Relaxed structures from a DFT study of Al on Si's site next to Sn on Si's site in Si (Fd-3m)

They can include metastable forms and reference structures, such as a clean host or a free molecule. Learned potentials proposed many of the starting structures, and made any amorphous part.

A periodic cell (AlSi254Sn, charge -1), relaxed in DD-r2SCAN (8.5% exact exchange):
256
Lattice="-10.8755 10.8755 10.8755 10.8755 -10.8755 10.8755 10.8755 10.8755 -10.8755" pbc="T T T"
Si 9.515 9.517 -9.516
Si 10.879 8.162 -8.157
Si 8.155 10.875 -8.157
Si 9.521 6.806 -6.798
Si 5.437 5.438 -5.435
Si 8.147 8.158 -5.446
Si 13.593 8.156 -5.437
Si 8.156 13.592 -5.437
Si 5.435 16.293 -5.417
Si 9.515 4.078 -4.078
Si 6.794 6.799 -4.079
Si 12.231 6.795 -4.081
Si 4.076 9.516 -4.078
Si 9.5 9.516 -4.092
Si 6.788 12.233 -4.084
Si 4.077 14.94 -4.062
Si 4.072 4.108 -4.048
Si 5.437 2.722 -2.718
Si 8.153 5.438 -2.719
Si 13.594 5.407 -2.749
Si 2.719 5.459 -2.697
Si 5.437 8.159 -2.716
Si 10.854 8.158 -2.738
Si 2.718 10.875 -2.718
Si 8.143 10.877 -2.73
Si 5.436 13.586 -2.71
Si 2.716 16.302 -2.706
Si 4.077 1.36 -1.362
Si 9.521 1.358 -1.351
Si 14.952 1.36 -1.359
Si 1.358 4.08 -1.359
Si 6.794 4.077 -1.357
Si 12.231 4.075 -1.362
Si 9.512 6.796 -1.36
Si 14.945 6.757 -1.399
Si 1.358 9.517 -1.359
Si 6.797 9.516 -1.359
Si 12.204 9.513 -1.382
Si 4.077 12.229 -1.353
Si 9.5 12.23 -1.373
Si 1.36 14.948 -1.351
Si 6.795 14.953 -1.357
Si 4.077 6.811 -1.345
Si 13.512 8.054 -0.102
Si -0.001 -0.001 -0.001
Si 10.879 0 0.006
Si 16.304 0.001 0.008
Si 2.718 2.719 -0.001
Si 8.147 2.71 0.002
Si 13.593 2.72 0
Si 0 5.436 0.001
Si 5.437 5.44 0.002
Si 10.854 5.418 0.002
Si 16.311 5.437 0.001
Si 2.717 8.164 0.008
Si 8.158 8.159 0.003
Si 5.439 10.874 0.004
Si 10.858 10.888 -0.013
Si 2.718 13.589 0.006
Si 0.008 16.321 0.002
Si 4.074 -1.357 1.359
Si 9.515 -1.36 1.361
Si 14.95 -1.361 1.363
Si 1.365 1.353 1.358
Si 6.79 1.353 1.36
Si 12.236 1.361 1.362
Si 17.671 1.36 1.361
Si -1.34 4.058 1.361
Si 4.076 4.078 1.359
Si 9.499 4.064 1.36
Si 14.952 4.078 1.36
Si 1.357 6.798 1.361
Si 6.797 6.797 1.36
Si 12.204 6.774 1.357
Si -1.36 9.517 1.36
Si 4.078 9.519 1.363
Si 9.52 9.518 1.361
Si 1.357 12.233 1.362
Si 6.799 12.235 1.361
Si -1.347 14.969 1.36
Si 4.078 14.954 1.361
Si 1.364 17.679 1.36
Si 5.429 -2.711 2.72
Si 10.875 -2.721 2.719
Si 2.719 -0.002 2.72
Si 8.155 0 2.719
Si 13.595 0.001 2.718
Si 0.012 2.706 2.72
Si 5.431 2.714 2.719
Si 10.874 2.72 2.719
Si 16.313 2.72 2.72
Si -2.689 5.407 2.719
Si 2.718 5.438 2.719
Si 8.143 5.426 2.721
Si 13.595 5.441 2.718
Si 10.858 8.143 2.732
Si -0.002 8.156 2.72
Si 5.439 8.16 2.718
Si 2.717 10.874 2.718
Si 8.159 10.877 2.721
Si -0.002 13.594 2.719
Si 5.438 13.594 2.719
Si -2.708 16.326 2.721
Si 2.718 16.313 2.719
Si 4.077 -4.078 4.079
Si 9.514 -4.078 4.079
Si 14.952 -4.081 4.079
Si 1.36 -1.357 4.08
Si 6.796 -1.359 4.079
Si 12.241 -1.361 4.072
Si 17.666 -1.359 4.073
Si -1.359 1.357 4.079
Si 4.075 1.357 4.08
Si 9.517 1.36 4.077
Si 14.951 1.361 4.077
Si -4.077 4.076 4.081
Si 1.36 4.076 4.079
Si 6.788 4.072 4.077
Si 12.235 4.082 4.078
Si -1.358 6.795 4.081
Si 4.077 6.803 4.073
Si 9.5 6.783 4.074
Si 14.956 6.774 4.109
Si -4.056 9.513 4.109
Si 1.357 9.518 4.077
Si 6.799 9.517 4.079
Si 12.166 9.471 4.147
Si -1.364 12.234 4.078
Si 4.079 12.228 4.072
Si -4.065 14.969 4.074
Si 1.358 14.952 4.077
Si 8.157 -2.719 5.437
Si 13.594 -2.72 5.438
Si -0.001 0 5.439
Si 5.437 0.001 5.439
Si 10.887 0.001 5.425
Si 16.307 0 5.433
Si 2.718 2.719 5.44
Si 8.156 2.719 5.436
Si 13.593 2.72 5.438
Si 0.001 5.438 5.439
Si 5.436 5.446 5.429
Si 10.874 5.439 5.439
Si 2.718 8.162 5.433
Si 8.155 8.156 5.441
Si -0.003 10.875 5.438
Si 5.438 10.875 5.438
Si -2.722 13.595 5.439
Si 2.717 13.581 5.425
Si -0.002 16.313 5.436
Si 5.436 16.311 5.437
Si 13.581 8.143 5.454
Si -2.7 8.159 5.458
Si -5.425 10.888 5.454
Si 10.841 10.857 5.472
Si 9.516 -6.798 6.797
Si 6.795 -4.078 6.798
Si 12.234 -4.078 6.799
Si 4.077 -1.359 6.797
Si 9.535 -1.359 6.777
Si 1.359 1.359 6.801
Si 6.799 1.362 6.795
Si 12.236 1.36 6.796
Si -1.36 4.078 6.798
Si 4.077 4.094 6.784
Si 9.515 4.079 6.797
Si -4.078 6.796 6.801
Si 1.36 6.806 6.791
Si 6.795 6.799 6.797
Si 12.239 6.783 6.813
Si -1.347 9.516 6.813
Si 4.078 9.517 6.797
Si 9.485 9.521 6.828
Si -4.065 12.23 6.813
Si 1.358 12.233 6.796
Si 6.796 12.235 6.799
Si 4.076 14.933 6.777
Si 8.186 -0.001 8.126
Si 5.435 2.739 8.137
Si 2.716 5.45 8.146
Si 8.156 -5.438 8.157
Si 5.436 -2.718 8.157
Si 10.876 -2.719 8.155
Si 2.719 -0.002 8.161
Si -0.002 2.72 8.159
Si 10.877 2.719 8.157
Si -2.72 5.438 8.159
Si 8.156 5.44 8.157
Si -5.441 8.159 8.154
Si 0.008 8.158 8.165
Si 5.435 8.157 8.159
Si 10.872 8.156 8.158
Si -2.708 10.877 8.17
Si 2.718 10.875 8.157
Si 8.134 10.875 8.178
Si -0.002 13.592 8.157
Si 5.437 13.593 8.155
Si 9.514 -9.516 9.516
Si 6.795 -6.797 9.517
Si 9.515 -4.078 9.517
Si 6.836 -1.352 9.476
Si 4.08 1.39 9.493
Si 9.518 1.362 9.514
Si 1.363 4.093 9.502
Si 6.797 4.081 9.516
Si -6.798 6.797 9.516
Si -1.36 6.799 9.518
Si 4.077 6.796 9.517
Si 9.516 6.799 9.518
Si -4.08 9.516 9.516
Si 1.364 9.516 9.523
Si 6.783 9.516 9.53
Si 5.539 0.082 10.774
Si 8.157 -8.158 10.876
Si 8.156 -2.718 10.877
Si 10.874 0.001 10.875
Si -2.72 2.722 10.875
Si 2.705 2.735 10.863
Si 8.175 2.739 10.878
Si -5.441 5.44 10.876
Si -0.004 5.438 10.875
Si 5.434 5.435 10.878
Si -8.156 8.16 10.874
Si -2.722 8.159 10.876
Si 2.719 8.154 10.879
Si 8.154 8.157 10.878
Si -5.442 10.874 10.874
Si 6.836 -4.118 12.243
Sn 4.074 -1.356 12.239
Si 1.291 1.427 12.191
Si 6.819 1.39 12.232
Si -1.39 4.108 12.24
Si 4.076 4.073 12.237
Si -4.093 6.811 12.235
Si 1.358 6.794 12.236
Si 6.796 6.797 12.235
Si 8.152 -0.002 13.593
Si 5.45 2.735 13.608
Si -0.035 2.753 13.577
Si 2.716 5.434 13.596
Si -2.741 5.459 13.594
Si 5.433 8.154 13.593
Si 5.539 -2.821 13.677
Al 2.594 0.123 13.719
Si -1.353 1.359 14.954
Si 4.122 1.427 15.022
Si -4.079 4.079 14.955
Si 1.359 4.071 14.954
Si -2.717 2.716 16.311
Si 2.736 2.753 16.348
Si 0.002 5.435 16.311
Si 4.076 -1.358 17.668
Si 1.359 1.359 17.666
Si 2.716 0.001 19.029
Si 0.002 2.716 19.03
Si 1.358 -1.359 20.389

A periodic cell (AlSi254Sn, net moment 1 μB), relaxed in r2SCAN:
256
Lattice="-10.8885 10.8885 10.8885 10.8885 -10.8885 10.8885 10.8885 10.8885 -10.8885" pbc="T T T"
Si 9.527 9.528 -9.528
Si 10.893 8.173 -8.167
Si 8.166 10.888 -8.167
Si 9.535 6.816 -6.807
Si 6.807 14.965 -6.801
Si 8.156 8.167 -5.455
Si 5.445 5.448 -5.442
Si 13.609 8.165 -5.446
Si 8.167 13.606 -5.443
Si 5.447 16.304 -5.416
Si 4.085 4.104 -4.062
Si 9.529 4.084 -4.082
Si 6.804 6.808 -4.083
Si 12.245 6.803 -4.089
Si 4.081 9.527 -4.083
Si 9.508 9.529 -4.101
Si 6.794 12.248 -4.091
Si 4.081 14.953 -4.064
Si 10.86 8.163 -2.75
Si 5.445 2.724 -2.718
Si 16.332 2.722 -2.722
Si 8.162 5.443 -2.723
Si 13.604 5.422 -2.744
Si 2.721 5.458 -2.708
Si 5.442 8.168 -2.721
Si 2.722 10.888 -2.722
Si 8.149 10.888 -2.737
Si 5.443 13.599 -2.712
Si 2.722 16.318 -2.706
Si 4.082 1.362 -1.361
Si 9.535 1.36 -1.35
Si 14.972 1.36 -1.361
Si 1.361 4.082 -1.363
Si 6.804 4.083 -1.358
Si 12.245 4.077 -1.363
Si 4.084 6.814 -1.352
Si 9.521 6.803 -1.363
Si 14.966 6.775 -1.391
Si 1.361 9.527 -1.361
Si 6.803 9.527 -1.361
Si 12.205 9.53 -1.4
Si 4.082 12.243 -1.354
Si 9.504 12.249 -1.382
Si 1.362 14.964 -1.35
Si 6.802 14.971 -1.36
Si 13.487 8.069 -0.097
Si -0.001 0 0
Si 10.894 -0.001 0.007
Si 16.327 0.001 0.005
Si 2.721 2.722 0
Si 8.156 2.711 0.001
Si 13.609 2.72 -0.001
Si -0.001 5.444 0.001
Si 5.442 5.445 0.002
Si 10.86 5.416 -0.002
Si 16.326 5.446 0.007
Si 2.721 8.171 0.005
Si 8.164 8.166 0
Si 0.002 10.889 -0.001
Si 5.444 10.886 0.003
Si 10.856 10.896 -0.025
Si 2.723 13.605 0.007
Si 8.162 13.612 -0.001
Si 0.011 16.343 0.001
Si 4.081 -1.359 1.36
Si 9.527 -1.361 1.362
Si 14.969 -1.362 1.363
Si 1.364 1.357 1.359
Si 6.798 1.354 1.362
Si 12.251 1.361 1.364
Si 17.694 1.36 1.361
Si -1.348 4.069 1.36
Si 4.081 4.083 1.361
Si 9.508 4.065 1.363
Si 14.969 4.078 1.364
Si 1.361 6.805 1.361
Si 6.803 6.805 1.361
Si 12.205 6.766 1.364
Si -1.356 9.53 1.363
Si 4.084 9.529 1.363
Si 9.525 9.527 1.361
Si 1.361 12.248 1.364
Si 6.805 12.25 1.362
Si -1.343 14.991 1.363
Si 4.083 14.971 1.362
Si 1.368 17.701 1.362
Si 5.439 -2.717 2.723
Si 10.888 -2.722 2.723
Si 2.722 -0.001 2.723
Si 8.166 -0.001 2.722
Si 13.611 0 2.722
Si 0.008 2.714 2.724
Si 5.437 2.716 2.721
Si 10.887 2.721 2.722
Si 16.334 2.72 2.723
Si -2.7 5.422 2.729
Si 2.722 5.444 2.722
Si 8.149 5.429 2.722
Si 13.61 5.441 2.723
Si 10.856 8.141 2.731
Si 0.002 8.165 2.723
Si 5.444 8.169 2.72
Si -2.719 10.889 2.723
Si 2.721 10.888 2.722
Si 8.164 10.888 2.722
Si 0 13.611 2.722
Si 5.444 13.611 2.723
Si -2.708 16.349 2.722
Si 2.722 16.333 2.722
Si 4.083 -4.084 4.082
Si 9.527 -4.085 4.083
Si 14.971 -4.083 4.084
Si 1.362 -1.359 4.083
Si 6.805 -1.362 4.083
Si 12.253 -1.363 4.08
Si 17.686 -1.36 4.076
Si -1.361 1.359 4.083
Si 4.08 1.359 4.083
Si 9.528 1.36 4.081
Si 14.969 1.361 4.082
Si 1.362 4.082 4.083
Si 6.794 4.075 4.082
Si 12.247 4.082 4.085
Si -1.355 6.803 4.087
Si 4.082 6.812 4.076
Si 9.504 6.784 4.083
Si 14.969 6.766 4.127
Si 12.193 9.447 4.14
Si -4.044 9.53 4.127
Si 1.361 9.53 4.081
Si 6.805 9.528 4.084
Si 4.084 12.246 4.08
Si -1.36 12.252 4.085
Si -4.062 14.995 4.083
Si 1.361 14.971 4.081
Si 5.443 -5.445 5.444
Si 8.166 -2.722 5.444
Si 13.61 -2.722 5.445
Si -0.001 -0.001 5.443
Si 5.445 0.001 5.442
Si 10.896 0.002 5.436
Si 16.326 -0.001 5.439
Si 2.722 2.723 5.444
Si 8.167 2.723 5.44
Si 13.611 2.721 5.445
Si 0.004 5.443 5.446
Si 10.886 5.443 5.447
Si 5.443 5.454 5.433
Si 2.723 8.173 5.439
Si 8.162 8.165 5.446
Si 0.001 10.888 5.445
Si 5.444 10.889 5.445
Si -2.721 13.613 5.447
Si 2.72 13.602 5.436
Si -0.002 16.331 5.44
Si 13.602 8.141 5.476
Si -2.694 8.164 5.473
Si -5.42 10.897 5.476
Si 10.866 10.872 5.467
Si 6.804 -4.082 6.807
Si 12.249 -4.085 6.805
Si 4.08 -1.359 6.8
Si 9.541 -1.362 6.792
Si 1.358 1.363 6.804
Si 6.807 1.365 6.799
Si 12.251 1.36 6.805
Si -1.362 4.084 6.804
Si 4.081 4.102 6.787
Si 9.526 4.082 6.806
Si -4.081 6.803 6.811
Si 1.362 6.816 6.798
Si 6.802 6.806 6.805
Si 12.249 6.784 6.828
Si -6.805 9.527 6.807
Si -1.343 9.529 6.825
Si 4.083 9.529 6.805
Si 9.506 9.525 6.826
Si -4.062 12.249 6.828
Si 1.361 12.248 6.805
Si 6.806 12.249 6.805
Si 4.084 14.958 6.792
Si 8.188 0.007 8.144
Si 5.446 2.75 8.138
Si 8.165 -5.443 8.168
Si 5.437 -2.716 8.168
Si 10.888 -2.722 8.166
Si 2.721 0 8.164
Si -0.003 2.724 8.165
Si 10.892 2.723 8.165
Si -2.721 5.443 8.171
Si 8.167 5.448 8.165
Si 2.722 5.46 8.152
Si -5.444 8.166 8.169
Si 0.011 8.167 8.177
Si 5.442 8.167 8.168
Si 10.886 8.165 8.171
Si -8.166 10.888 8.168
Si -2.708 10.888 8.183
Si 2.722 10.888 8.167
Si 8.152 10.889 8.181
Si -0.002 13.606 8.165
Si 9.527 -9.528 9.526
Si 6.804 -6.804 9.529
Si 9.525 -4.082 9.529
Si 6.835 -1.356 9.498
Si 4.08 1.404 9.488
Si 9.533 1.365 9.526
Si 1.361 4.106 9.506
Si 6.807 4.089 9.525
Si -6.806 6.805 9.529
Si -1.361 6.808 9.529
Si 4.082 6.807 9.527
Si 9.527 6.806 9.531
Si -9.529 9.528 9.527
Si -4.083 9.528 9.529
Si 1.368 9.528 9.535
Si 6.796 9.526 9.536
Si 5.541 0.123 10.791
Si 8.166 -8.166 10.889
Si 8.164 -2.715 10.895
Si 2.713 2.754 10.864
Si 8.194 2.75 10.886
Si -5.446 5.445 10.89
Si -0.002 5.448 10.887
Si 5.444 5.446 10.888
Si -8.165 8.169 10.888
Si -2.724 8.168 10.89
Si 2.724 8.166 10.892
Si 8.165 8.167 10.89
Si -5.448 10.886 10.888
Sn 4.105 -1.384 12.227
Si 1.304 1.417 12.169
Si -1.382 4.104 12.248
Si 4.083 4.085 12.249
Si -4.092 6.814 12.249
Si 6.805 6.807 12.25
Si 6.835 -4.113 12.255
Si 6.844 1.405 12.252
Si 1.36 6.805 12.25
Si -0.023 2.744 13.594
Si 5.469 2.754 13.619
Si 2.722 5.445 13.61
Si -2.737 5.458 13.611
Si 5.44 8.166 13.609
Si 5.541 -2.82 13.734
Al 2.569 0.153 13.763
Si -1.352 1.354 14.965
Si 4.163 1.417 15.028
Si -4.082 4.083 14.972
Si 1.367 4.073 14.965
Si -2.718 2.718 16.329
Si 0.003 5.44 16.329
Si 2.738 2.744 16.355
Si 1.367 1.354 17.684
Si -1.359 4.08 17.691
Si 0.003 2.718 19.051

A periodic cell (AlSi254Sn, charge -1), relaxed in r2SCAN:
256
Lattice="-10.8885 10.8885 10.8885 10.8885 -10.8885 10.8885 10.8885 10.8885 -10.8885" pbc="T T T"
Si 9.527 9.528 -9.528
Si 10.893 8.172 -8.167
Si 8.166 10.888 -8.167
Si 9.533 6.814 -6.807
Si 8.158 8.167 -5.453
Si 5.444 5.445 -5.441
Si 8.166 13.608 -5.444
Si 5.442 16.313 -5.424
Si 4.078 4.113 -4.053
Si 9.527 4.083 -4.084
Si 6.803 6.807 -4.084
Si 12.246 6.803 -4.086
Si 4.082 9.527 -4.083
Si 9.511 9.528 -4.097
Si 6.796 12.248 -4.089
Si 4.082 14.958 -4.067
Si 13.611 5.413 -2.753
Si 5.444 2.725 -2.721
Si 8.164 5.444 -2.722
Si 2.723 5.465 -2.701
Si 5.444 8.168 -2.72
Si 10.868 8.168 -2.742
Si 2.722 10.888 -2.722
Si 8.153 10.89 -2.734
Si 5.443 13.602 -2.714
Si 2.72 16.321 -2.709
Si 9.533 1.359 -1.352
Si 14.97 1.362 -1.361
Si 1.36 4.084 -1.361
Si 6.803 4.082 -1.359
Si 12.246 4.08 -1.364
Si 9.524 6.804 -1.362
Si 14.964 6.765 -1.401
Si 1.36 9.528 -1.361
Si 6.806 9.527 -1.361
Si 12.219 9.524 -1.384
Si 4.083 12.243 -1.355
Si 9.512 12.245 -1.375
Si 1.362 14.965 -1.352
Si 6.803 14.971 -1.359
Si 4.083 6.819 -1.347
Si 13.528 8.063 -0.103
Si 0 -0.001 -0.001
Si 10.893 0 0.006
Si 16.324 0.001 0.008
Si 2.722 2.722 -0.001
Si 8.158 2.713 0.001
Si 13.609 2.723 -0.001
Si 0.001 5.442 0
Si 5.444 5.446 0.002
Si 10.868 5.424 0.002
Si 2.721 8.174 0.008
Si 8.168 8.169 0.003
Si -0.001 10.889 -0.001
Si 5.446 10.887 0.003
Si 10.872 10.901 -0.013
Si 2.722 13.606 0.006
Si 0.008 16.341 0.001
Si 4.08 -1.358 1.36
Si 9.527 -1.362 1.362
Si 14.968 -1.362 1.364
Si 1.367 1.354 1.359
Si 6.798 1.355 1.361
Si 12.251 1.362 1.363
Si 17.693 1.362 1.362
Si -1.341 4.063 1.362
Si 4.082 4.083 1.361
Si 9.511 4.069 1.362
Si 14.971 4.083 1.362
Si 1.36 6.805 1.362
Si 6.806 6.805 1.361
Si 12.219 6.782 1.358
Si -1.361 9.528 1.362
Si 4.084 9.53 1.364
Si 9.532 9.529 1.363
Si 1.359 12.248 1.363
Si 6.808 12.25 1.362
Si -1.348 14.987 1.362
Si 4.083 14.971 1.362
Si 1.367 17.7 1.361
Si 5.436 -2.714 2.723
Si 10.888 -2.724 2.722
Si 2.723 -0.002 2.723
Si 8.166 0 2.722
Si 13.612 0.001 2.721
Si 0.013 2.709 2.723
Si 5.438 2.717 2.722
Si 10.888 2.723 2.722
Si 16.333 2.723 2.723
Si -2.692 5.413 2.722
Si 2.722 5.444 2.722
Si 8.153 5.433 2.724
Si 13.612 5.448 2.721
Si -0.001 8.165 2.723
Si 5.446 8.17 2.721
Si 10.872 8.153 2.735
Si 2.721 10.887 2.721
Si 8.17 10.89 2.724
Si -0.002 13.611 2.722
Si 5.445 13.61 2.722
Si -2.711 16.345 2.724
Si 2.722 16.333 2.722
Si 4.082 -4.083 4.084
Si 9.526 -4.083 4.084
Si 1.363 -1.359 4.085
Si 6.805 -1.36 4.084
Si 12.256 -1.363 4.077
Si 17.687 -1.361 4.077
Si -1.36 1.359 4.084
Si 4.081 1.359 4.085
Si 9.529 1.361 4.081
Si 14.969 1.362 4.081
Si -4.081 4.08 4.086
Si 1.363 4.081 4.084
Si 6.796 4.077 4.082
Si 12.25 4.087 4.083
Si -1.359 6.803 4.086
Si 4.083 6.812 4.077
Si 9.512 6.791 4.079
Si 14.974 6.782 4.114
Si -4.06 9.524 4.114
Si 1.359 9.529 4.081
Si 6.808 9.528 4.084
Si -1.365 12.249 4.083
Si 4.084 12.243 4.077
Si -4.07 14.987 4.079
Si 1.36 14.97 4.081
Si 12.181 9.483 4.151
Si 2.721 -2.723 5.445
Si 8.168 -2.722 5.443
Si 13.611 -2.724 5.444
Si -0.001 0 5.446
Si 5.445 0.001 5.445
Si 10.901 0.001 5.431
Si 16.326 0 5.439
Si 2.722 2.722 5.446
Si 8.166 2.723 5.442
Si 13.61 2.723 5.444
Si 0.002 5.444 5.445
Si 10.887 5.446 5.445
Si 5.443 5.452 5.436
Si 2.722 8.172 5.439
Si 8.165 8.166 5.447
Si -0.002 10.888 5.444
Si 5.445 10.888 5.444
Si -2.724 13.611 5.445
Si 2.721 13.597 5.431
Si -0.001 16.332 5.442
Si 5.444 16.331 5.443
Si -2.703 8.168 5.465
Si 13.598 8.153 5.461
Si -5.431 10.901 5.461
Si 10.854 10.87 5.478
Si 9.528 -6.806 6.804
Si 6.804 -4.082 6.806
Si 12.249 -4.083 6.807
Si 4.082 -1.361 6.805
Si 9.548 -1.36 6.785
Si 1.361 1.36 6.809
Si 6.807 1.364 6.803
Si 12.251 1.361 6.804
Si -1.361 4.083 6.806
Si 4.082 4.099 6.791
Si 9.527 4.084 6.805
Si -4.083 6.804 6.808
Si 1.362 6.814 6.799
Si 6.803 6.807 6.804
Si 12.254 6.791 6.821
Si -1.348 9.528 6.821
Si 4.083 9.528 6.805
Si 9.497 9.532 6.836
Si -4.07 12.245 6.821
Si 1.36 12.247 6.804
Si 6.805 12.25 6.807
Si 4.082 14.951 6.785
Si 8.197 -0.001 8.136
Si 5.442 2.742 8.146
Si 8.166 -5.445 8.166
Si 5.443 -2.721 8.166
Si 10.889 -2.722 8.165
Si 2.723 -0.002 8.17
Si -0.001 2.723 8.168
Si 10.891 2.723 8.166
Si -2.722 5.444 8.169
Si 8.166 5.446 8.166
Si 2.72 5.457 8.155
Si -5.447 8.169 8.164
Si 0.008 8.167 8.175
Si 5.442 8.166 8.169
Si 10.885 8.166 8.167
Si -2.711 10.89 8.179
Si 2.722 10.888 8.167
Si 8.145 10.888 8.188
Si -0.001 13.608 8.166
Si 5.444 13.609 8.165
Si 9.526 -9.527 9.528
Si 6.804 -6.805 9.528
Si 9.527 -4.083 9.528
Si 6.845 -1.354 9.487
Si 4.086 1.391 9.504
Si 9.53 1.364 9.525
Si 1.365 4.098 9.514
Si 6.806 4.086 9.527
Si -6.806 6.805 9.527
Si -1.361 6.807 9.529
Si 4.083 6.805 9.528
Si 9.528 6.807 9.529
Si -4.084 9.527 9.527
Si 1.367 9.527 9.534
Si 6.791 9.527 9.541
Si -6.807 12.25 9.525
Si 5.547 0.082 10.785
Si 8.168 -8.168 10.889
Si 5.443 -5.445 10.889
Si 8.166 -2.721 10.889
Si -2.723 2.725 10.888
Si 2.709 2.738 10.875
Si 8.186 2.742 10.891
Si -5.447 5.446 10.889
Si -0.003 5.445 10.888
Si 5.441 5.442 10.891
Si -8.165 8.17 10.886
Si -2.725 8.168 10.889
Si 2.723 8.164 10.892
Si 8.164 8.166 10.891
Si -5.448 10.887 10.886
Si 1.293 1.429 12.205
Si 6.828 1.391 12.246
Si -4.097 6.819 12.25
Si 6.805 6.805 12.25
Si 6.845 -4.123 12.257
Sn 4.078 -1.356 12.254
Si -1.392 4.113 12.255
Si 4.081 4.078 12.251
Si 1.36 6.802 12.25
Si 8.162 -0.002 13.609
Si 5.457 2.738 13.623
Si -0.034 2.756 13.593
Si 2.72 5.441 13.612
Si -2.744 5.465 13.61
Si 5.44 8.164 13.609
Si 5.547 -2.825 13.693
Al 2.596 0.126 13.736
Si -1.354 1.361 14.972
Si 4.127 1.429 15.04
Si -4.084 4.084 14.972
Si 1.361 4.076 14.972
Si 4.082 6.802 14.972
Si -2.72 2.719 16.33
Si 0.002 5.442 16.33
Si 2.74 2.756 16.367
Si 4.081 -1.36 17.689
Si 1.361 1.361 17.687
Si 2.72 0.001 19.051
Si 0.002 2.719 19.052
Si 1.36 -1.36 20.413
